Relaxed structures: P-31c Ti6O(0001) on P-3m1 Ba5Ta4O15(0001)

4 cells of Ti6O(0001) on 3 of Ba5Ta4O15(0001), with [11-20] along [1-100]; the film is strained by −1.8% and −1.8% in the plane and +0.9% along its normal. The learned potential PET-MAD placed the film on the substrate, for up to three pairs of terminations. DFT then relaxed up to 6 Å on each side of the interface, with the rest of the substrate held and the rest of the film rigid, and the same atoms of each slab alone.

The interface (30 Ba, 102 O, 24 Ta and 72 Ti atoms), relaxed in r2SCAN+rVV10:
228
Lattice="0 10.0095 0 -8.6685 -5.0047 0 0 0 50.4" pbc="T T F"
Ba -8.667 -1.664 7.062
Ba -2.888 -1.664 7.062
Ba -5.778 3.341 7.062
O -7.263 -4.183 7.374
O -5.778 -1.631 7.381
O -7.197 0.809 7.378
O -4.373 0.821 7.374
O -1.418 0.809 7.378
O -8.667 3.374 7.381
O -2.888 3.374 7.381
O -4.308 5.813 7.378
O -1.484 5.826 7.374
Ta -5.781 0.002 8.224
Ta -0.002 0.002 8.224
Ta -2.891 5.006 8.224
Ba -5.78 -3.336 9.391
Ba -2.891 1.669 9.391
Ba -0.002 6.674 9.391
O -7.253 -0.853 9.694
O -4.303 -0.851 9.692
O -5.78 1.703 9.695
O -0.001 1.703 9.695
O -7.193 4.154 9.692
O -4.363 4.152 9.694
O -1.414 4.154 9.692
O -2.891 6.708 9.695
O -1.474 9.156 9.694
Ta -2.889 -1.667 10.738
Ta -5.779 3.337 10.738
Ta 0 3.337 10.738
O -7.224 -2.502 11.962
O -4.334 -2.502 11.962
Ba -5.779 0 11.962
O -2.889 0 11.962
Ba 0 0 11.962
O -7.224 2.502 11.962
O -4.334 2.502 11.962
O -1.445 2.502 11.962
O -5.779 5.005 11.962
Ba -2.889 5.005 11.962
O 0 5.005 11.962
O -1.445 7.507 11.962
Ta -5.779 -3.337 13.186
Ta -2.889 1.668 13.186
Ta 0 6.673 13.186
O -7.21 -4.162 14.215
O -5.779 -1.685 14.215
O -7.238 0.842 14.215
O -4.32 0.842 14.215
O -1.459 0.842 14.215
O -2.889 3.32 14.215
O -4.348 5.847 14.215
O -1.431 5.847 14.215
O 0 8.325 14.215
Ba -2.889 -1.668 14.46
Ba -5.779 3.337 14.46
Ba 0 3.337 14.46
Ta -5.779 0 15.664
Ta 0 0 15.664
Ta -2.889 5.005 15.664
O -7.203 -0.822 16.52
O -4.355 -0.822 16.52
O -1.424 -0.822 16.52
O -5.779 1.644 16.52
O 0 1.644 16.52
O -7.245 4.183 16.52
O -4.313 4.183 16.52
O -1.466 4.183 16.52
O -2.889 6.649 16.52
Ba -5.779 -3.337 17.049
Ba -2.889 1.668 17.049
Ba 0 6.673 17.049
Ba -2.889 -1.668 18.658
Ba -5.779 3.337 18.658
Ba 0 3.337 18.658
O -7.245 -4.183 19.187
O -5.779 -1.644 19.187
O -7.203 0.822 19.187
O -4.355 0.822 19.187
O -1.424 0.822 19.187
O -2.889 3.361 19.187
O -4.313 5.827 19.187
O -1.466 5.827 19.187
O 0 8.365 19.187
Ta -5.779 0 20.043
Ta 0 0 20.043
Ta -2.889 5.005 20.043
Ba -5.779 -3.337 21.247
Ba -2.889 1.668 21.247
Ba 0 6.673 21.247
O -7.238 -0.842 21.492
O -4.32 -0.842 21.492
O -1.459 -0.842 21.492
O -5.779 1.684 21.492
O 0 1.685 21.492
O -7.21 4.162 21.492
O -4.348 4.163 21.492
O -1.431 4.162 21.492
O -2.889 6.689 21.492
Ta -2.889 -1.668 22.521
Ta -5.779 3.337 22.521
Ta 0 3.337 22.521
O -7.224 -2.502 23.745
O -4.334 -2.502 23.745
Ba -5.779 0 23.745
O -2.889 0 23.745
Ba 0 0 23.745
O -7.224 2.502 23.745
O -4.334 2.502 23.745
O -1.445 2.502 23.745
O -5.779 5.005 23.745
Ba -2.889 5.005 23.745
O 0 5.005 23.745
O -1.445 7.507 23.745
Ta -5.779 -3.337 24.88
Ta -2.89 1.668 24.881
Ta 0 6.673 24.88
O -5.778 -1.661 26.038
O -7.219 0.833 26.04
O -4.339 0.832 26.039
O -1.439 0.83 26.039
O -8.666 3.341 26.039
O -2.891 3.342 26.039
O -7.226 5.834 26.039
O -4.331 5.836 26.04
O -1.451 5.834 26.038
Ba -2.89 -1.668 26.248
Ba 0 3.336 26.248
Ba -5.78 3.337 26.252
Ta -5.778 0.002 27.316
Ta -8.667 5.004 27.317
Ta -2.891 5.003 27.316
Ba -5.779 -3.331 28.27
Ba -2.886 1.667 28.27
Ba -0.005 6.67 28.27
O -8.664 -3.402 28.43
O -7.167 -0.799 28.43
O -4.391 -0.795 28.434
O -5.78 1.602 28.438
O -7.283 4.204 28.441
O -4.277 4.207 28.439
O -1.506 4.2 28.432
O -2.893 6.607 28.431
O -1.385 9.205 28.431
Ti -8.654 -3.313 30.395
Ti -7.254 -0.836 30.393
Ti -4.294 -0.835 30.401
Ti -5.779 1.67 30.405
Ti -1.421 4.136 30.398
Ti -7.21 4.163 30.409
Ti -4.338 4.173 30.405
Ti -2.903 6.701 30.394
Ti -1.456 9.153 30.396
Ti -5.782 -3.309 30.977
Ti -2.869 1.657 30.976
Ti -0.028 6.661 30.978
Ti -5.774 -0.023 32.783
Ti -0.015 0.008 32.781
Ti -2.862 5.015 32.783
Ti -7.25 -2.468 32.913
Ti -4.309 -2.479 32.905
Ti -2.864 -0.043 32.908
Ti -7.178 2.521 32.883
Ti -4.371 2.524 32.883
Ti -1.394 2.505 32.909
Ti -5.775 4.961 32.885
Ti -0.007 4.972 32.907
Ti -1.488 7.519 32.913
O -5.771 -1.666 34.117
O -1.434 0.829 34.119
O -5.773 3.335 34.135
O -1.441 5.836 34.118
Ti -5.769 -3.317 35.392
Ti -7.203 -0.839 35.355
Ti -4.342 -0.833 35.352
Ti -1.423 -0.822 35.357
Ti -5.765 1.674 35.356
Ti -2.867 1.654 35.39
Ti -0.001 1.656 35.355
Ti -7.211 4.158 35.359
Ti -4.335 4.17 35.354
Ti -1.437 4.181 35.354
Ti -2.879 6.65 35.354
Ti -0.012 6.664 35.391
Ti -7.223 -2.516 37.631
Ti -8.651 0.001 37.629
Ti -5.783 0.007 37.629
Ti -2.889 -0.014 37.631
Ti -7.223 2.488 37.631
Ti -4.317 2.503 37.629
Ti -1.448 2.51 37.629
Ti -8.651 5.005 37.629
Ti -5.783 5.012 37.629
Ti -2.889 4.991 37.631
Ti -4.317 7.508 37.629
Ti -1.448 7.514 37.629
O -7.22 0.832 38.875
O -2.885 3.334 38.875
O -7.22 5.837 38.875
O -2.885 8.339 38.875
Ti -8.654 -3.348 40.102
Ti -7.22 -0.825 40.104
Ti -4.32 -0.846 40.102
Ti -8.654 1.657 40.102
Ti -5.783 1.659 40.102
Ti -2.886 1.678 40.104
Ti -7.22 4.18 40.104
Ti -4.32 4.159 40.102
Ti -1.448 4.161 40.102
Ti -5.783 6.663 40.102
Ti -2.886 6.682 40.104
Ti -1.448 9.166 40.102
Ti -7.186 -2.482 42.343
Ti -4.37 -2.484 42.346
Ti -5.773 -0.04 42.349
Ti -2.851 0.02 42.343
Ti -0.035 0.018 42.346
Ti -7.186 2.523 42.343
Ti -4.37 2.521 42.346
Ti -1.439 2.463 42.349
Ti -5.773 4.965 42.349
Ti -2.851 5.025 42.343
Ti -0.035 5.023 42.346
Ti -1.439 7.467 42.349
O -5.777 -1.671 43.368
O -1.443 0.832 43.368
O -5.777 3.334 43.368
O -1.443 5.837 43.368

The strained slab of P-31c Ti6O(0001) alone (12 O and 72 Ti atoms), relaxed in r2SCAN+rVV10:
84
Lattice="0 10.0095 0 -8.6685 -5.0047 0 0 0 25.92" pbc="T T F"
Ti -8.654 -3.334 6.606
Ti -7.232 -0.829 6.592
Ti -4.319 -0.832 6.606
Ti -8.654 1.671 6.606
Ti -5.772 1.65 6.598
Ti -2.898 1.674 6.592
Ti -7.232 4.176 6.592
Ti -4.319 4.173 6.606
Ti -1.438 4.152 6.598
Ti -5.772 6.655 6.598
Ti -2.898 6.678 6.592
Ti -1.438 9.157 6.598
Ti -7.193 -2.494 8.788
Ti -4.348 -2.5 8.791
Ti -5.774 -0.025 8.792
Ti -2.859 0.009 8.789
Ti -0.013 0.003 8.791
Ti -7.193 2.511 8.789
Ti -4.348 2.505 8.791
Ti -1.44 2.477 8.792
Ti -5.774 4.98 8.792
Ti -2.859 5.013 8.788
Ti -0.013 5.008 8.791
Ti -1.44 7.482 8.792
O -5.769 -1.672 10.054
O -1.435 0.83 10.054
O -5.769 3.333 10.054
O -1.435 5.835 10.054
Ti -7.202 -0.85 11.304
Ti -4.335 -0.842 11.302
Ti -5.764 1.675 11.302
Ti -2.868 1.652 11.304
Ti -0.001 1.66 11.302
Ti -7.202 4.155 11.304
Ti -4.335 4.163 11.302
Ti -1.429 4.177 11.302
Ti -5.764 6.68 11.302
Ti -2.868 6.657 11.304
Ti -0.001 6.665 11.302
Ti -1.429 9.182 11.302
Ti -7.221 -2.52 13.569
Ti -8.649 -0.003 13.567
Ti -5.78 0.004 13.567
Ti -2.886 -0.018 13.569
Ti -7.221 2.485 13.569
Ti -4.315 2.499 13.567
Ti -1.446 2.506 13.567
Ti -8.649 5.002 13.567
Ti -5.78 5.008 13.567
Ti -2.886 4.987 13.569
Ti -4.315 7.504 13.567
Ti -1.446 7.511 13.567
O -7.217 0.829 14.813
O -2.883 3.331 14.813
O -7.217 5.833 14.813
O -2.883 8.336 14.813
Ti -8.652 -3.351 16.04
Ti -7.218 -0.828 16.042
Ti -4.317 -0.849 16.04
Ti -8.652 1.653 16.04
Ti -5.78 1.655 16.04
Ti -2.883 1.674 16.042
Ti -7.218 4.176 16.042
Ti -4.317 4.156 16.04
Ti -1.446 4.157 16.04
Ti -5.78 6.66 16.04
Ti -2.883 6.679 16.042
Ti -1.446 9.162 16.04
Ti -7.183 -2.486 18.281
Ti -4.367 -2.488 18.284
Ti -5.771 -0.043 18.287
Ti -2.849 0.016 18.281
Ti -0.033 0.015 18.284
Ti -7.183 2.519 18.281
Ti -4.367 2.517 18.284
Ti -1.436 2.459 18.287
Ti -5.771 4.961 18.287
Ti -2.849 5.021 18.281
Ti -0.033 5.019 18.284
Ti -1.436 7.464 18.287
O -5.775 -1.674 19.306
O -1.44 0.828 19.306
O -5.775 3.331 19.306
O -1.44 5.833 19.306
